Relaxed structures: Cmcm SnSe(010) on I4/mmm XeF2(101)

2 cells of SnSe(010) on 2 of XeF2(101), with [100] along [010]; the film is strained by −3.4% and −3.7% in the plane and +2.0% along its normal. The learned potential PET-MAD placed the film on the substrate, for up to three pairs of terminations. DFT then relaxed up to 6 Å on each side of the interface, with the rest of the substrate held and the rest of the film rigid, and the same atoms of each slab alone.

The interface (24 F, 16 Se, 16 Sn and 12 Xe atoms), relaxed in r2SCAN+rVV10:
68
Lattice="4.1127 0 0 0 8.1428 0 0 0 57.6" pbc="T T F"
F 2.031 3.409 7.044
F 4.088 7.48 7.044
Xe 2.036 1.685 8.101
Xe 4.092 5.757 8.101
F 4.098 4.013 9.142
F 2.041 8.084 9.142
F 4.107 1.534 10.658
F 2.05 5.605 10.658
Xe 2.052 3.882 11.73
Xe 4.108 7.954 11.73
F 2.056 2.16 12.794
F 0 6.231 12.794
F 0 3.657 14.301
F 2.056 7.728 14.301
Xe 0 1.911 15.322
Xe 2.056 5.983 15.322
F 0 0.166 16.344
F 2.056 4.237 16.344
F 2.056 1.663 17.85
F 0 5.734 17.85
Xe 0 3.989 18.872
Xe 2.056 8.06 18.872
F 0 2.243 19.893
F 2.056 6.314 19.893
F 2.056 3.74 21.4
F 0 7.811 21.4
Xe 4.111 6.083 22.436
Xe 2.055 2.02 22.453
F 2.056 0.276 23.471
F 4.11 4.375 23.485
F 0.009 1.841 24.87
Xe 4.081 0.046 26.029
F 2.068 6.574 27.368
Xe 2.02 3.075 27.558
F 0.01 7.041 29.035
Sn 2.068 6.331 29.339
F 2.057 0.347 30.133
Se 4.112 2.473 31.961
Sn 2.059 0.665 32.148
Se 0 6.962 32.261
Se 2.055 4.817 33.939
Sn 0.013 3.094 34.625
Se 2.055 0.746 34.852
Sn 0.042 6.827 34.95
Sn 4.1 0.642 37.809
Sn 4.1 4.713 37.809
Se 2.048 2.685 38.173
Se 2.048 6.756 38.173
Se 4.102 0.655 40.559
Se 4.102 4.726 40.559
Sn 2.039 2.679 40.922
Sn 2.039 6.751 40.922
Sn 2.043 0.642 43.793
Sn 2.043 4.713 43.793
Se 4.104 2.685 44.157
Se 4.104 6.756 44.157
Se 2.045 0.655 46.544
Se 2.045 4.726 46.544
Sn 4.096 2.679 46.906
Sn 4.096 6.751 46.906
Sn 4.061 0.624 49.795
Sn 4.061 4.695 49.795
Se 2.034 2.683 50.185
Se 2.034 6.755 50.185
Se 4.096 0.649 52.528
Se 4.096 4.72 52.528
Sn 2.029 2.672 52.92
Sn 2.029 6.744 52.92

The strained slab of Cmcm SnSe(010) alone (16 Se and 16 Sn atoms), relaxed in r2SCAN+rVV10:
32
Lattice="4.1127 0 0 0 8.1428 0 0 0 34.56" pbc="T T F"
Sn 2.085 1.592 6.639
Sn 2.085 5.664 6.637
Se 0.03 3.677 7.199
Se 0.031 7.749 7.199
Se 2.095 1.629 9.35
Se 2.095 5.699 9.348
Sn 0.059 3.66 9.918
Sn 0.058 7.732 9.918
Sn 0.023 1.639 12.736
Sn 0.023 5.711 12.736
Se 2.084 3.682 13.1
Se 2.084 7.753 13.1
Se 0.025 1.652 15.486
Se 0.025 5.724 15.486
Sn 2.075 3.677 15.849
Sn 2.075 7.748 15.849
Sn 2.079 1.639 18.72
Sn 2.079 5.711 18.72
Se 0.027 3.682 19.084
Se 0.027 7.753 19.084
Se 2.082 1.652 21.471
Se 2.082 5.724 21.471
Sn 0.019 3.677 21.833
Sn 0.019 7.748 21.833
Sn 4.097 1.621 24.722
Sn 4.097 5.692 24.722
Se 2.07 3.68 25.112
Se 2.07 7.752 25.112
Se 0.019 1.646 27.455
Se 0.019 5.717 27.455
Sn 2.065 3.67 27.847
Sn 2.065 7.741 27.847
